Relaxed structures from a DFT study of gaseous BH; name: boron monohydride

They can include metastable forms and fragments. An ion may have rearranged or come apart. Learned potentials proposed many of the starting structures.

The neutral form of BH (1 B and 1 H atoms, singlet), relaxed in ωB97X-D3(BJ):
2
pbc="F F F"
B 0.34 -0.277 -0.436
H -0.34 0.277 0.436

The cation of BH (1 B and 1 H atoms, charge +1, doublet), relaxed in ωB97X-D3(BJ):
2
pbc="F F F"
B 0.34 -0.282 -0.412
H -0.34 0.282 0.412

The anion of BH (1 B and 1 H atoms, charge -1, doublet), relaxed in ωB97X-D3(BJ):
2
pbc="F F F"
B 0.354 -0.294 -0.429
H -0.354 0.294 0.429
